Relaxed structures: C2/m Al2O3(100) on F-43m InAs(110)

5 cells of Al2O3(100) on 3 of InAs(110), with [011] along [001]; the film is strained by +0.6% and −4.0% in the plane and +2.0% along its normal. The learned potential PET-MAD placed the film on the substrate, for up to three pairs of terminations. DFT then relaxed up to 6 Å on each side of the interface, with the rest of the substrate held and the rest of the film rigid, and the same atoms of each slab alone.

The interface (80 Al, 33 As, 33 In and 120 O atoms), relaxed in r2SCAN+rVV10:
266
Lattice="0 6.0877 0 -12.914 0 0 0 0 60.48" pbc="T T F"
As -10.756 1.722 7.08
As -6.452 1.722 7.08
As -2.147 1.722 7.08
In -12.911 0.433 7.813
In -8.607 0.433 7.813
In -4.302 0.433 7.813
In -10.752 3.034 9.392
In -6.447 3.034 9.392
In -2.143 3.034 9.392
As -12.905 4.554 9.514
As -8.6 4.554 9.514
As -4.296 4.554 9.514
As -10.758 1.553 11.607
As -6.453 1.553 11.607
As -2.148 1.553 11.607
In -12.911 0.021 11.667
In -8.606 0.021 11.667
In -4.301 0.021 11.667
In -10.762 3.044 13.784
In -6.457 3.044 13.784
In -2.152 3.044 13.784
As -8.609 4.566 13.784
As -4.305 4.566 13.784
As 0 4.566 13.784
In -8.609 0 15.936
In -4.305 0 15.936
In 0 0 15.936
As -10.762 1.522 15.936
As -6.457 1.522 15.936
As -2.152 1.522 15.936
In -10.762 3.044 18.088
In -6.457 3.044 18.088
In -2.152 3.044 18.088
As -8.609 4.566 18.088
As -4.305 4.566 18.088
As 0 4.566 18.088
In -8.609 0 20.241
In -4.305 0 20.241
In 0 0 20.241
As -10.762 1.522 20.241
As -6.457 1.522 20.241
As -2.152 1.522 20.241
In -10.762 3.044 22.393
In -6.457 3.044 22.393
In -2.152 3.044 22.393
As -8.609 4.566 22.393
As -4.305 4.566 22.393
As 0 4.566 22.393
In -8.614 0.006 24.524
In -4.297 0.017 24.52
In -0.017 0.02 24.515
As -10.767 1.534 24.547
As -6.461 1.533 24.546
As -2.157 1.562 24.588
In -10.767 3.011 26.749
In -6.468 3.012 26.745
As -4.319 4.544 26.665
As -0.006 4.541 26.657
As -8.618 4.554 26.682
In -2.167 3.033 26.821
In -12.897 0.391 28.383
In -8.619 0.446 28.39
In -4.338 0.391 28.404
As -6.458 1.739 29.05
As -2.163 1.655 29.088
As -10.778 1.751 29.073
O -1.574 0.237 31.979
O -4.19 1.466 31.953
O -0.475 2.424 32.002
O -6.767 2.701 32.024
O -3.094 3.658 31.99
O -9.338 3.909 31.983
O -5.666 4.869 31.974
O -11.921 5.124 31.956
O -8.249 6.085 31.984
O -10.822 1.198 32.072
Al -2.331 1.949 32.131
Al -12.665 0.731 32.245
Al -4.923 3.163 32.214
Al -7.503 4.383 32.237
Al -10.09 5.594 32.246
Al -4.922 0.132 32.858
Al -7.507 1.347 32.877
Al -10.083 2.576 32.886
Al -12.668 3.788 32.86
Al -2.34 4.998 32.866
O -6.207 0.746 33.901
O -8.785 1.976 33.915
O -11.371 3.209 33.907
O -1.038 4.41 33.898
O -3.628 5.628 33.896
O -2.34 1.917 34.001
O -4.924 3.138 34.039
O -12.67 0.691 34.059
O -7.503 4.368 34.058
O -10.083 5.563 34.065
Al -11.365 0.121 35.05
Al -1.048 1.343 35.018
Al -3.608 2.55 35.01
Al -6.194 3.774 35.039
Al -8.778 4.993 35.058
Al -6.245 0.676 35.798
Al -8.832 1.894 35.805
Al -11.423 3.109 35.799
Al -1.087 4.327 35.792
Al -3.667 5.544 35.792
O -8.05 0.243 35.875
O -10.636 1.46 35.866
O -0.312 2.672 35.856
O -2.888 3.887 35.85
O -5.468 5.11 35.866
O -1.766 0.038 35.985
O -4.341 1.256 35.984
O -6.925 2.473 35.992
O -9.509 3.687 35.999
O -12.095 4.903 35.997
O -6.168 0.82 37.764
O -8.751 2.038 37.764
O -11.334 3.255 37.764
O -1.002 4.473 37.764
O -3.585 5.69 37.764
Al -1.669 0.185 37.939
O -12.776 0.627 37.91
Al -4.251 1.403 37.939
O -2.445 1.845 37.91
Al -6.834 2.62 37.939
O -5.028 3.062 37.91
Al -9.417 3.838 37.939
O -7.611 4.28 37.91
Al -12 5.055 37.939
O -10.193 5.497 37.91
Al -9.467 0.744 38.76
Al -12.05 1.961 38.76
Al -1.719 3.179 38.76
Al -4.301 4.396 38.76
Al -6.884 5.614 38.76
O -1.721 0.063 39.81
O -8.158 0.174 39.765
O -4.303 1.28 39.81
O -10.741 1.391 39.765
O -6.886 2.498 39.81
O -0.409 2.609 39.765
O -9.469 3.715 39.81
O -2.992 3.826 39.765
O -12.052 4.933 39.81
O -5.575 5.044 39.765
Al -2.995 0.709 40.816
Al -5.577 1.927 40.816
Al -8.16 3.144 40.816
Al -10.743 4.362 40.816
Al -0.412 5.58 40.816
Al -8.209 0.05 41.637
Al -10.792 1.267 41.637
Al -0.461 2.485 41.637
Al -3.044 3.702 41.637
Al -5.627 4.92 41.637
O -12.598 0.826 41.665
O -2.267 2.043 41.665
O -4.85 3.261 41.665
O -7.432 4.478 41.665
O -10.015 5.696 41.665
O -6.293 0.633 41.813
O -8.876 1.851 41.813
O -11.458 3.068 41.813
O -1.127 4.286 41.813
O -3.71 5.503 41.813
O -8.116 0.192 43.58
O -10.698 1.409 43.58
O -0.367 2.627 43.58
O -2.95 3.844 43.58
O -5.533 5.062 43.58
O -4.393 1.216 43.726
O -6.975 2.434 43.726
O -9.558 3.651 43.726
O -12.141 4.869 43.726
O -1.81 6.086 43.726
Al -6.199 0.774 43.755
Al -8.782 1.992 43.755
Al -11.364 3.209 43.755
Al -1.033 4.427 43.755
Al -3.616 5.644 43.755
Al -11.415 0.115 44.576
Al -1.083 1.333 44.576
Al -3.666 2.55 44.576
Al -6.249 3.768 44.576
Al -8.832 4.985 44.576
O -6.251 0.652 45.626
O -12.688 0.763 45.582
O -8.834 1.869 45.626
O -2.357 1.98 45.582
O -11.417 3.087 45.626
O -4.94 3.198 45.582
O -1.085 4.304 45.626
O -7.523 4.415 45.582
O -3.668 5.522 45.626
O -10.105 5.633 45.582
Al -4.942 0.081 46.633
Al -7.525 1.298 46.633
Al -10.108 2.516 46.633
Al -12.691 3.734 46.633
Al -2.359 4.951 46.633
O -1.632 0.197 47.481
Al -12.74 0.638 47.453
O -4.214 1.415 47.481
Al -2.409 1.856 47.453
O -6.797 2.632 47.481
Al -4.991 3.074 47.453
O -9.38 3.85 47.481
Al -7.574 4.291 47.453
O -11.963 5.067 47.481
Al -10.157 5.509 47.453
O -8.24 0.005 47.629
O -10.823 1.222 47.629
O -0.492 2.44 47.629
O -3.075 3.657 47.629
O -5.658 4.875 47.629
O -12.65 0.783 49.389
O -2.319 2.001 49.389
O -4.902 3.219 49.389
O -7.485 4.436 49.389
O -10.068 5.654 49.389
O -6.359 0.581 49.511
O -8.942 1.798 49.511
O -11.525 3.016 49.511
O -1.193 4.233 49.511
O -3.776 5.451 49.511
Al -8.16 0.146 49.591
Al -10.743 1.363 49.591
Al -0.412 2.581 49.591
Al -2.995 3.798 49.591
Al -5.577 5.016 49.591
Al -3.048 0.698 50.339
Al -5.631 1.916 50.339
Al -8.213 3.133 50.339
Al -10.796 4.351 50.339
Al -0.465 5.568 50.339
O -1.742 0.12 51.33
O -4.325 1.338 51.33
O -6.908 2.555 51.33
O -9.49 3.773 51.33
O -12.073 4.991 51.33
O -8.207 0.061 51.485
O -10.79 1.278 51.485
O -0.459 2.496 51.485
O -3.041 3.713 51.485
O -5.624 4.931 51.485
Al -9.492 0.685 52.525
Al -12.074 1.903 52.525
Al -1.743 3.12 52.525
Al -4.326 4.338 52.525
Al -6.909 5.555 52.525
Al -1.743 0.09 53.153
Al -4.326 1.307 53.153
Al -6.909 2.525 53.153
Al -9.491 3.742 53.153
Al -12.074 4.96 53.153
O -12.824 0.562 53.414
O -6.162 0.828 53.386
O -2.493 1.779 53.414
O -8.745 2.045 53.386
O -5.075 2.997 53.414
O -11.327 3.263 53.386
O -7.658 4.214 53.414
O -0.996 4.481 53.386
O -10.241 5.432 53.414
O -3.579 5.698 53.386

The strained slab of C2/m Al2O3(100) alone (80 Al and 120 O atoms), relaxed in r2SCAN+rVV10:
200
Lattice="0 6.0877 0 -12.914 0 0 0 0 34.56" pbc="T T F"
O -1.592 0.258 6.559
O -10.828 1.212 6.586
O -4.175 1.475 6.558
O -0.497 2.429 6.586
O -6.758 2.693 6.558
O -3.08 3.647 6.585
O -9.341 3.911 6.558
O -5.663 4.864 6.586
O -11.923 5.128 6.558
O -8.246 6.082 6.586
Al -12.668 0.731 6.814
Al -2.337 1.949 6.814
Al -4.92 3.166 6.814
Al -7.503 4.384 6.814
Al -10.086 5.601 6.814
Al -4.922 0.135 7.447
Al -7.504 1.353 7.447
Al -10.087 2.57 7.447
Al -12.67 3.788 7.447
Al -2.338 5.006 7.447
O -6.206 0.761 8.484
O -8.788 1.978 8.484
O -11.371 3.196 8.484
O -1.04 4.414 8.484
O -3.623 5.631 8.484
O -12.67 0.702 8.636
O -2.338 1.919 8.636
O -4.921 3.137 8.636
O -7.504 4.355 8.636
O -10.087 5.572 8.636
Al -11.364 0.124 9.626
Al -1.033 1.341 9.627
Al -3.615 2.559 9.626
Al -6.198 3.776 9.626
Al -8.781 4.994 9.626
O -8.052 0.243 10.448
Al -6.25 0.677 10.381
O -10.635 1.46 10.449
Al -8.833 1.895 10.381
O -0.304 2.678 10.448
Al -11.415 3.112 10.381
O -2.887 3.896 10.448
Al -1.084 4.33 10.381
O -5.47 5.113 10.448
Al -3.667 5.547 10.381
O -1.762 0.037 10.577
O -4.344 1.255 10.577
O -6.927 2.472 10.577
O -9.51 3.69 10.577
O -12.093 4.907 10.577
O -6.168 0.822 12.347
O -8.751 2.039 12.347
O -11.334 3.257 12.347
O -1.003 4.474 12.347
O -3.586 5.692 12.347
Al -1.669 0.186 12.523
O -12.777 0.629 12.494
Al -4.252 1.404 12.523
O -2.445 1.846 12.494
Al -6.834 2.621 12.523
O -5.028 3.063 12.494
Al -9.417 3.839 12.523
O -7.611 4.281 12.494
Al -12 5.057 12.523
O -10.194 5.499 12.494
Al -9.467 0.745 13.343
Al -12.05 1.962 13.343
Al -1.719 3.18 13.343
Al -4.302 4.397 13.343
Al -6.885 5.615 13.343
O -8.158 0.175 14.349
O -10.741 1.393 14.349
O -0.41 2.61 14.349
O -2.993 3.828 14.349
O -5.575 5.045 14.349
O -1.721 0.064 14.394
O -4.304 1.282 14.394
O -6.887 2.499 14.394
O -9.469 3.717 14.394
O -12.052 4.934 14.394
Al -2.995 0.711 15.4
Al -5.578 1.928 15.4
Al -8.161 3.146 15.4
Al -10.743 4.363 15.4
Al -0.412 5.581 15.4
Al -8.21 0.051 16.221
O -12.598 0.827 16.248
Al -10.793 1.268 16.221
O -2.267 2.044 16.248
Al -0.461 2.486 16.221
O -4.85 3.262 16.248
Al -3.044 3.703 16.221
O -7.433 4.479 16.248
Al -5.627 4.921 16.221
O -10.015 5.697 16.248
O -6.293 0.634 16.396
O -8.876 1.852 16.396
O -11.459 3.07 16.396
O -1.128 4.287 16.396
O -3.71 5.505 16.396
O -8.116 0.193 18.164
O -10.699 1.411 18.164
O -0.368 2.628 18.164
O -2.95 3.846 18.164
O -5.533 5.063 18.164
O -1.81 0 18.31
Al -6.199 0.775 18.339
O -4.393 1.218 18.31
Al -8.782 1.993 18.339
O -6.976 2.435 18.31
Al -11.365 3.21 18.339
O -9.558 3.653 18.31
Al -1.034 4.428 18.339
O -12.141 4.87 18.31
Al -3.616 5.646 18.339
Al -11.415 0.116 19.16
Al -1.084 1.334 19.16
Al -3.667 2.551 19.16
Al -6.249 3.769 19.16
Al -8.832 4.987 19.16
O -6.251 0.653 20.21
O -12.689 0.764 20.165
O -8.834 1.871 20.21
O -2.357 1.982 20.165
O -11.417 3.088 20.21
O -4.94 3.199 20.165
O -1.086 4.306 20.21
O -7.523 4.417 20.165
O -3.668 5.523 20.21
O -10.106 5.634 20.165
Al -4.942 0.082 21.216
Al -7.525 1.3 21.216
Al -10.108 2.517 21.216
Al -12.691 3.735 21.216
Al -2.36 4.952 21.216
Al -12.74 0.64 22.037
Al -2.409 1.857 22.037
Al -4.992 3.075 22.037
Al -7.574 4.293 22.037
Al -10.157 5.51 22.037
O -1.632 0.198 22.065
O -4.215 1.416 22.065
O -6.798 2.633 22.065
O -9.38 3.851 22.065
O -11.963 5.069 22.065
O -8.241 0.006 22.213
O -10.823 1.224 22.213
O -0.492 2.441 22.213
O -3.075 3.659 22.213
O -5.658 4.876 22.213
O -12.651 0.785 23.973
O -2.32 2.002 23.973
O -4.902 3.22 23.973
O -7.485 4.437 23.973
O -10.068 5.655 23.973
O -6.359 0.582 24.095
O -8.942 1.799 24.095
O -11.525 3.017 24.095
O -1.194 4.234 24.095
O -3.776 5.452 24.095
Al -8.161 0.147 24.175
Al -10.743 1.364 24.175
Al -0.412 2.582 24.175
Al -2.995 3.8 24.175
Al -5.578 5.017 24.175
Al -3.048 0.699 24.923
Al -5.631 1.917 24.923
Al -8.214 3.135 24.923
Al -10.797 4.352 24.923
Al -0.465 5.57 24.923
O -1.742 0.122 25.914
O -4.325 1.339 25.914
O -6.908 2.557 25.914
O -9.491 3.774 25.914
O -12.074 4.992 25.914
O -8.207 0.062 26.069
O -10.79 1.279 26.069
O -0.459 2.497 26.069
O -3.042 3.715 26.069
O -5.625 4.932 26.069
Al -9.492 0.686 27.109
Al -12.075 1.904 27.109
Al -1.744 3.121 27.109
Al -4.326 4.339 27.109
Al -6.909 5.557 27.109
Al -1.743 0.091 27.737
Al -4.326 1.309 27.737
Al -6.909 2.526 27.737
Al -9.492 3.744 27.737
Al -12.074 4.961 27.737
O -12.824 0.563 27.998
O -6.162 0.829 27.969
O -2.493 1.78 27.998
O -8.745 2.047 27.969
O -5.076 2.998 27.998
O -11.328 3.264 27.969
O -7.659 4.216 27.998
O -0.997 4.482 27.969
O -10.241 5.433 27.998
O -3.579 5.699 27.969
